Relaxed structures from a DFT study of atomic F adsorbed on InP(100)-(2×2), ending in P dimers with one H each

They can include metastable forms and reference structures, such as a clean host or a free molecule. Learned potentials proposed many of the starting structures, and made any amorphous part.

A slab (FH8In32P40, net moment 1 μB), relaxed in r2SCAN+rVV10 with the first 36 atoms held:
81
Lattice="11.7716 0 0 0 11.7716 0 0 0 31" pbc="T T F"
H 9.888 3.954 5
H 4.827 4.875 5
H 4.002 9.84 5
H 10.713 10.761 5
P 0.841 0.858 5.992
P 7.988 2.084 5.992
P 6.727 6.744 5.992
P 2.102 7.97 5.992
P 9.548 3.659 6.342
P 5.167 5.169 6.342
P 3.662 9.545 6.342
P 11.052 11.055 6.342
In 8.865 0.208 7.516
In 11.735 2.735 7.516
In 6.096 2.969 7.502
In 8.619 5.86 7.502
In 2.979 6.093 7.516
In 5.849 8.621 7.516
In 0.21 8.854 7.502
In 2.733 11.746 7.502
P 4.414 1.472 8.81
P 10.3 7.357 8.81
P 1.472 4.414 8.851
P 7.357 10.3 8.851
P 7.357 4.414 9.139
P 1.472 10.3 9.139
P 10.3 1.472 9.177
P 4.414 7.357 9.177
In 0 0 10.48
In 5.886 0 10.48
In 2.943 2.943 10.48
In 8.829 2.943 10.48
In 0 5.886 10.48
In 5.886 5.886 10.48
In 2.943 8.829 10.48
In 8.829 8.829 10.48
P 1.519 1.428 11.93
P 7.31 1.516 11.929
P 4.455 4.37 11.917
P 4.374 10.345 11.917
P 10.265 4.478 11.953
P 7.426 7.316 11.96
P 1.403 7.399 11.961
P 10.335 10.237 11.953
In 0.057 2.998 13.301
In 2.896 5.82 13.293
In 5.931 8.893 13.293
In 8.771 11.716 13.3
In 5.878 2.96 13.518
In 2.949 11.754 13.518
In 8.871 5.903 13.591
In 11.728 8.812 13.591
P 10.299 1.472 14.588
P 4.413 7.357 14.58
P 1.625 4.263 14.771
P 7.204 10.449 14.77
P 4.413 1.471 14.968
P 7.358 4.419 15.111
P 1.469 10.296 15.111
P 10.3 7.357 15.202
In 11.704 0.259 16.319
In 8.897 2.687 16.32
In 0.32 5.765 16.316
In 5.807 6.145 16.316
In 3.021 8.571 16.316
In 8.509 8.949 16.316
In 5.879 0.191 16.663
In 2.951 2.753 16.669
P 11.083 3.626 17.526
P 9.516 11.09 17.525
P 3.703 5.153 17.582
P 5.126 9.564 17.579
P 8.018 0.902 17.949
F 4.412 1.479 17.869
P 2.137 6.708 17.887
P 6.691 8.009 17.887
P 0.808 2.042 17.951
H 10.72 3.97 18.851
H 4.124 4.978 18.922
H 4.704 9.738 18.919
H 9.878 10.749 18.851

A slab (FH8In32P40, net moment 1 μB), relaxed in r2SCAN+rVV10 with the first 36 atoms held:
81
Lattice="11.7716 0 0 0 11.7716 0 0 0 31" pbc="T T F"
H 9.888 3.954 5
H 4.827 4.875 5
H 4.002 9.84 5
H 10.713 10.761 5
P 0.841 0.858 5.992
P 7.988 2.084 5.992
P 6.727 6.744 5.992
P 2.102 7.97 5.992
P 9.548 3.659 6.342
P 5.167 5.169 6.342
P 3.662 9.545 6.342
P 11.052 11.055 6.342
In 8.865 0.208 7.516
In 11.735 2.735 7.516
In 6.096 2.969 7.502
In 8.619 5.86 7.502
In 2.979 6.093 7.516
In 5.849 8.621 7.516
In 0.21 8.854 7.502
In 2.733 11.746 7.502
P 4.414 1.472 8.81
P 10.3 7.357 8.81
P 1.472 4.414 8.851
P 7.357 10.3 8.851
P 7.357 4.414 9.139
P 1.472 10.3 9.139
P 10.3 1.472 9.177
P 4.414 7.357 9.177
In 0 0 10.48
In 5.886 0 10.48
In 2.943 2.943 10.48
In 8.829 2.943 10.48
In 0 5.886 10.48
In 5.886 5.886 10.48
In 2.943 8.829 10.48
In 8.829 8.829 10.48
P 4.462 4.361 11.95
P 10.25 4.481 11.941
P 10.318 10.252 11.945
P 1.531 1.43 11.952
P 7.295 1.498 11.964
P 7.438 7.293 11.951
P 1.437 7.396 11.955
P 4.356 10.376 11.959
In 5.905 8.842 13.229
In 0.003 2.968 13.259
In 2.982 5.897 13.305
In 8.771 11.71 13.322
In 11.748 8.829 13.514
In 2.956 0.037 13.592
In 5.856 2.927 13.558
In 8.863 5.876 13.59
P 10.271 1.478 14.617
P 1.481 4.429 14.665
P 4.494 7.386 14.694
P 7.334 10.201 14.758
P 7.355 4.376 15.088
P 10.375 7.347 15.101
P 1.387 10.351 15.065
P 4.395 1.512 15.163
In 2.966 8.695 16.22
In 8.845 2.666 16.345
In 11.661 0.28 16.355
In 2.683 3.038 16.392
In 0.284 5.856 16.376
In 5.882 6.075 16.391
In 8.717 8.824 16.399
In 6.008 11.639 16.357
F 4.32 10.301 16.805
P 11.021 3.686 17.518
P 3.673 5.239 17.549
P 9.503 11.058 17.555
P 7.894 0.8 17.875
P 0.808 2.124 17.893
P 2.164 6.858 17.857
P 7.406 7.346 17.978
P 6.259 8.987 18.747
H 10.682 4.006 18.855
H 3.99 4.945 18.896
H 5.017 8.304 18.93
H 9.837 10.757 18.896

A slab (FH8In32P40, net moment 1 μB), relaxed in r2SCAN+rVV10 with the first 36 atoms held:
81
Lattice="11.7716 0 0 0 11.7716 0 0 0 31" pbc="T T F"
H 9.888 3.954 5
H 4.827 4.875 5
H 4.002 9.84 5
H 10.713 10.761 5
P 0.841 0.858 5.992
P 7.988 2.084 5.992
P 6.727 6.744 5.992
P 2.102 7.97 5.992
P 9.548 3.659 6.342
P 5.167 5.169 6.342
P 3.662 9.545 6.342
P 11.052 11.055 6.342
In 8.865 0.208 7.516
In 11.735 2.735 7.516
In 6.096 2.969 7.502
In 8.619 5.86 7.502
In 2.979 6.093 7.516
In 5.849 8.621 7.516
In 0.21 8.854 7.502
In 2.733 11.746 7.502
P 4.414 1.472 8.81
P 10.3 7.357 8.81
P 1.472 4.414 8.851
P 7.357 10.3 8.851
P 7.357 4.414 9.139
P 1.472 10.3 9.139
P 10.3 1.472 9.177
P 4.414 7.357 9.177
In 0 0 10.48
In 5.886 0 10.48
In 2.943 2.943 10.48
In 8.829 2.943 10.48
In 0 5.886 10.48
In 5.886 5.886 10.48
In 2.943 8.829 10.48
In 8.829 8.829 10.48
P 4.471 4.343 11.94
P 10.358 10.225 11.942
P 1.54 1.42 11.959
P 7.283 1.526 11.953
P 10.248 4.484 11.952
P 7.43 7.302 11.958
P 1.4 7.416 11.955
P 4.359 10.371 11.951
In 2.947 5.876 13.236
In 8.813 11.742 13.232
In 0.011 2.964 13.258
In 5.894 8.847 13.25
In 2.965 0.011 13.592
In 5.864 2.945 13.588
In 8.855 5.891 13.6
In 11.737 8.813 13.595
P 10.282 1.466 14.599
P 1.479 4.436 14.649
P 4.433 7.343 14.622
P 7.364 10.293 14.663
P 7.353 4.412 15.135
P 1.471 10.294 15.133
P 4.418 1.474 15.18
P 10.3 7.357 15.196
In 11.634 0.187 16.316
In 8.893 2.696 16.345
In 3.021 8.572 16.331
In 2.755 3.077 16.358
In 0.255 5.819 16.395
In 5.854 6.145 16.368
In 8.559 8.871 16.393
In 6.142 11.706 16.372
P 11.029 3.68 17.508
P 3.687 5.203 17.55
P 5.151 9.559 17.519
P 9.52 11.045 17.545
P 0.753 2.17 17.713
P 7.984 0.859 17.892
P 2.116 6.753 17.894
P 6.702 7.996 17.921
F 8.545 5.356 18.487
H 9.316 4.829 18.586
H 4.792 9.883 18.849
H 4.009 4.861 18.884
H 9.894 10.753 18.878

A slab (H8In32P40), relaxed in r2SCAN+rVV10 with the first 36 atoms held:
80
Lattice="11.7716 0 0 0 11.7716 0 0 0 31" pbc="T T F"
H 9.888 3.954 5
H 4.827 4.875 5
H 4.002 9.84 5
H 10.713 10.761 5
P 0.841 0.858 5.992
P 7.988 2.084 5.992
P 6.727 6.744 5.992
P 2.102 7.97 5.992
P 9.548 3.659 6.342
P 5.167 5.169 6.342
P 3.662 9.545 6.342
P 11.052 11.055 6.342
In 8.865 0.208 7.516
In 11.735 2.735 7.516
In 6.096 2.969 7.502
In 8.619 5.86 7.502
In 2.979 6.093 7.516
In 5.849 8.621 7.516
In 0.21 8.854 7.502
In 2.733 11.746 7.502
P 4.414 1.472 8.81
P 10.3 7.357 8.81
P 1.472 4.414 8.851
P 7.357 10.3 8.851
P 7.357 4.414 9.139
P 1.472 10.3 9.139
P 10.3 1.472 9.177
P 4.414 7.357 9.177
In 0 0 10.48
In 5.886 0 10.48
In 2.943 2.943 10.48
In 8.829 2.943 10.48
In 0 5.886 10.48
In 5.886 5.886 10.48
In 2.943 8.829 10.48
In 8.829 8.829 10.48
P 10.242 4.488 11.944
P 10.331 10.248 11.939
P 4.357 10.375 11.943
P 1.545 1.417 11.953
P 7.282 1.526 11.963
P 4.484 4.33 11.957
P 7.426 7.301 11.956
P 1.417 7.402 11.959
In 0.011 2.968 13.236
In 5.92 8.882 13.236
In 2.963 5.861 13.254
In 8.802 11.756 13.277
In 11.712 8.815 13.54
In 2.994 0.034 13.59
In 5.858 2.911 13.63
In 8.84 5.88 13.596
P 10.295 1.492 14.606
P 4.457 7.383 14.626
P 1.493 4.4 14.652
P 7.36 10.289 14.692
P 1.41 10.347 15.072
P 4.438 1.423 15.235
P 7.338 4.426 15.151
P 10.318 7.346 15.151
In 2.758 8.458 16.109
In 8.858 2.673 16.336
In 0.218 5.772 16.349
In 11.666 0.275 16.357
In 2.703 2.991 16.376
In 5.854 6.201 16.397
In 8.61 8.865 16.378
In 6.071 11.528 16.494
P 11.027 3.642 17.524
P 3.667 5.194 17.508
P 9.547 11.056 17.529
H 4.26 9.045 17.684
P 2.083 6.742 17.847
P 7.983 0.838 17.875
P 0.833 2.101 17.893
P 6.904 7.892 17.988
P 5.486 9.605 18.205
H 10.709 3.995 18.857
H 3.979 4.914 18.86
H 9.918 10.752 18.86
